Relaxed structures: R-3c AlF3(11-20) on P41212 SiO2(100)

1 cell of AlF3(11-20) on 1 of SiO2(100), with [1-10-1] along [010]; the film is strained by +2.0% and −3.6% in the plane and +0.8% along its normal. The learned potential PET-MAD placed the film on the substrate, for up to three pairs of terminations. DFT then relaxed up to 6 Å on each side of the interface, with the rest of the substrate held and the rest of the film rigid, and the same atoms of each slab alone.

The interface (16 Al, 48 F, 32 O and 16 Si atoms), relaxed in r2SCAN+rVV10:
112
Lattice="4.9536 0 0 0 6.8552 0 0 0 53.76" pbc="T T F"
O 1.137 3.572 7.327
O 0.629 6.293 7.806
O 3.039 5.474 7.886
Si 1.492 4.84 8.09
Si 4.087 6.593 8.132
O 3.666 1.179 8.598
O 1.343 4.765 9.747
Si 3.437 1.758 10.123
O 1.906 2.177 10.319
O 4.392 3.012 10.406
Si 0.978 3.47 10.629
O 3.796 0.462 11.031
O 1.174 3.877 12.179
Si 3.989 0 12.574
O 0.569 6.405 12.784
O 3.046 5.591 12.912
Si 1.513 5.141 13.122
O 3.651 1.264 13.518
O 1.302 4.691 14.655
Si 3.441 1.714 15.051
O 1.908 2.164 15.261
O 4.385 2.978 15.389
Si 0.964 3.428 15.599
O 3.779 0.45 15.994
O 1.174 3.877 17.132
Si 3.989 0 17.528
O 0.569 6.405 17.738
O 3.046 5.591 17.866
Si 1.513 5.141 18.076
O 3.651 1.264 18.471
O 1.302 4.691 19.609
Si 3.441 1.714 20.005
O 1.908 2.164 20.215
O 4.385 2.978 20.343
Si 0.964 3.428 20.553
O 3.787 0.503 21.001
O 1.195 3.844 22.09
O 0.753 6.413 22.468
Si 4.128 6.757 22.455
O 3.222 5.429 22.64
Si 1.658 5.153 22.913
O 3.798 0.89 23.668
O 1.392 4.855 24.483
O 1.839 2.256 24.657
O 4.327 3.146 24.843
Si 3.381 1.821 24.902
Si 0.908 3.475 25.146
O 3.512 1.144 26.349
F 4.254 5.436 26.546
F 1.16 3.58 26.721
F 3.619 3.311 27.65
Al 3.685 1.572 27.983
Al 3.687 5.023 28.037
F 3.627 6.736 28.59
F 0.209 1.877 28.91
F 2.18 4.757 28.935
F 2.603 1.912 29.362
F 4.726 4.688 29.422
F 1.177 6.74 29.949
Al 1.189 1.595 30.399
Al 1.211 5.034 30.417
F 1.212 3.312 30.877
F 4.684 1.272 31.393
F 2.673 5.377 31.395
F 2.218 1.262 31.839
F 0.192 5.366 31.859
F 3.674 3.318 32.332
Al 3.676 1.604 32.839
Al 3.676 5.031 32.838
F 3.675 6.745 33.347
F 0.181 1.965 33.824
F 2.216 4.671 33.822
F 2.658 1.965 34.27
F 4.692 4.673 34.271
F 1.199 6.745 34.745
Al 1.199 1.603 35.254
Al 1.199 5.032 35.255
F 1.198 3.318 35.763
F 4.693 1.243 36.238
F 2.658 5.393 36.24
F 2.215 1.245 36.687
F 0.181 5.393 36.686
F 3.676 3.318 37.161
Al 3.676 1.604 37.671
Al 3.676 5.031 37.67
F 3.675 6.745 38.179
F 0.181 1.965 38.656
F 2.216 4.671 38.655
F 2.658 1.965 39.102
F 4.692 4.673 39.103
F 1.199 6.745 39.577
Al 1.199 1.603 40.087
Al 1.199 5.032 40.087
F 1.198 3.318 40.595
F 4.67 1.259 41.059
F 2.658 5.384 41.098
F 2.192 1.258 41.542
F 0.201 5.373 41.542
F 3.66 3.328 42.026
Al 3.653 1.607 42.509
Al 3.703 5.042 42.528
F 3.699 6.754 42.997
F 0.169 1.996 43.439
F 2.295 4.665 43.556
F 2.689 1.905 44.018
F 4.692 4.745 44.034
F 1.27 6.748 44.275
Al 1.125 1.596 44.859
Al 1.249 5.046 44.924
F 1.241 3.305 45.378
F 0.172 1.167 46.141
F 1.7 5.538 46.422

The strained slab of R-3c AlF3(11-20) alone (16 Al and 48 F atoms), relaxed in r2SCAN+rVV10:
64
Lattice="4.9536 0 0 0 6.8552 0 0 0 33.6" pbc="T T F"
F 4.481 5.532 6.942
F 2.712 1.135 7.042
F 3.698 3.315 7.847
Al 3.605 1.595 8.347
Al 3.74 5.045 8.326
F 3.696 6.748 8.971
F 0.211 1.893 9.188
F 2.199 4.742 9.182
F 4.743 4.655 9.719
F 2.635 1.996 9.757
F 1.213 6.748 10.228
Al 1.178 1.602 10.699
Al 1.227 5.037 10.695
F 1.195 3.321 11.191
F 4.674 1.261 11.675
F 2.685 5.368 11.673
F 0.198 5.38 12.141
F 2.201 1.26 12.151
F 3.681 3.317 12.62
Al 3.68 1.603 13.126
Al 3.68 5.03 13.125
F 3.679 6.744 13.634
F 0.185 1.964 14.111
F 2.22 4.67 14.11
F 2.661 1.964 14.557
F 4.696 4.672 14.558
F 1.203 6.744 15.032
Al 1.203 1.602 15.542
Al 1.203 5.031 15.542
F 1.202 3.317 16.05
F 4.697 1.242 16.526
F 2.662 5.391 16.527
F 2.219 1.244 16.974
F 0.185 5.392 16.974
F 3.68 3.317 17.448
Al 3.68 1.603 17.959
Al 3.68 5.03 17.958
F 3.679 6.744 18.466
F 0.185 1.964 18.943
F 2.22 4.67 18.942
F 2.661 1.964 19.39
F 4.696 4.672 19.39
F 1.203 6.744 19.864
Al 1.203 1.602 20.374
Al 1.203 5.031 20.375
F 1.202 3.317 20.883
F 4.674 1.258 21.346
F 2.661 5.383 21.385
F 2.195 1.257 21.829
F 0.204 5.372 21.829
F 3.664 3.327 22.314
Al 3.657 1.606 22.796
Al 3.707 5.041 22.816
F 3.703 6.753 23.284
F 0.173 1.995 23.727
F 2.299 4.663 23.844
F 2.693 1.904 24.305
F 4.696 4.744 24.321
F 1.273 6.747 24.563
Al 1.129 1.595 25.146
Al 1.252 5.045 25.212
F 1.245 3.303 25.665
F 0.176 1.166 26.428
F 1.704 5.537 26.71

The interface (16 Al, 48 F, 32 O and 16 Si atoms), relaxed in r2SCAN+rVV10:
112
Lattice="4.9536 0 0 0 6.8552 0 0 0 53.76" pbc="T T F"
O 3.676 0.324 6.691
Si 3.956 0.175 8.169
O 0.573 6.581 8.638
O 3.128 5.717 8.951
O 3.649 1.395 9.238
Si 1.604 5.606 9.243
O 1.16 4.533 10.291
Si 3.381 1.703 10.777
O 1.815 2.079 11.011
O 4.274 2.967 11.257
Si 0.876 3.332 11.368
O 3.744 0.414 11.69
O 1.174 3.877 12.841
Si 3.989 0 13.237
O 0.569 6.405 13.447
O 3.046 5.591 13.575
Si 1.513 5.141 13.785
O 3.651 1.264 14.181
O 1.302 4.691 15.318
Si 3.441 1.714 15.714
O 1.908 2.164 15.924
O 4.385 2.978 16.052
Si 0.964 3.428 16.262
O 3.779 0.45 16.657
O 1.174 3.877 17.795
Si 3.989 0 18.19
O 0.569 6.405 18.401
O 3.046 5.591 18.529
Si 1.513 5.141 18.739
O 3.651 1.264 19.134
O 1.302 4.691 20.272
Si 3.441 1.714 20.667
O 1.908 2.164 20.877
O 4.385 2.978 21.006
Si 0.964 3.428 21.216
O 3.793 0.515 21.676
O 1.186 3.823 22.758
Si 4.108 6.709 23.105
O 3.204 5.382 23.232
O 0.734 6.392 23.164
Si 1.65 5.124 23.591
O 3.69 0.774 24.365
O 4.517 3.103 25.178
O 1.458 4.862 25.166
Si 3.483 1.939 25.423
O 1.952 2.288 25.583
Si 0.955 3.539 25.954
F 3.858 1.253 26.927
F 3.115 4.222 27.348
O 0.666 3.623 27.486
F 4.558 6.139 28.105
Al 4.35 4.276 28.502
Al 4.155 0.83 28.734
F 4.1 2.502 29.122
F 2.65 0.453 29.496
F 0.626 4.673 29.778
F 3.166 4.651 29.909
F 0.282 0.573 30.096
F 1.786 2.557 30.54
Al 1.809 4.294 31.01
Al 1.776 0.868 31.073
F 1.822 6.02 31.548
F 3.277 1.198 32.001
F 0.412 3.914 32.11
F 2.875 3.942 32.421
F 0.793 1.215 32.511
F 4.284 6.003 32.967
Al 4.279 0.856 33.476
Al 4.278 4.285 33.477
F 4.277 2.57 33.985
F 2.819 0.496 34.46
F 0.784 4.645 34.461
F 0.341 0.498 34.908
F 3.26 4.646 34.908
F 1.802 2.57 35.383
Al 1.801 0.857 35.893
Al 1.802 4.284 35.892
F 1.8 5.998 36.401
F 3.261 1.218 36.877
F 0.342 3.924 36.876
F 0.783 1.218 37.324
F 2.818 3.925 37.325
F 4.279 5.998 37.799
Al 4.279 0.856 38.308
Al 4.278 4.285 38.309
F 4.277 2.57 38.817
F 2.819 0.496 39.292
F 0.784 4.645 39.294
F 0.341 0.498 39.741
F 3.26 4.646 39.74
F 1.802 2.57 40.215
Al 1.801 0.857 40.725
Al 1.802 4.284 40.724
F 1.8 5.998 41.233
F 3.26 1.209 41.736
F 0.319 3.939 41.697
F 0.803 1.198 42.18
F 2.794 3.938 42.18
F 4.263 6.008 42.664
Al 4.256 4.287 43.147
Al 4.305 0.867 43.166
F 4.301 2.579 43.635
F 0.772 4.676 44.077
F 2.897 0.49 44.194
F 0.34 0.57 44.672
F 3.291 4.585 44.656
F 1.872 2.573 44.913
Al 1.728 4.276 45.497
Al 1.851 0.871 45.562
F 1.844 5.985 46.016
F 0.775 3.848 46.779
F 2.303 1.363 47.06
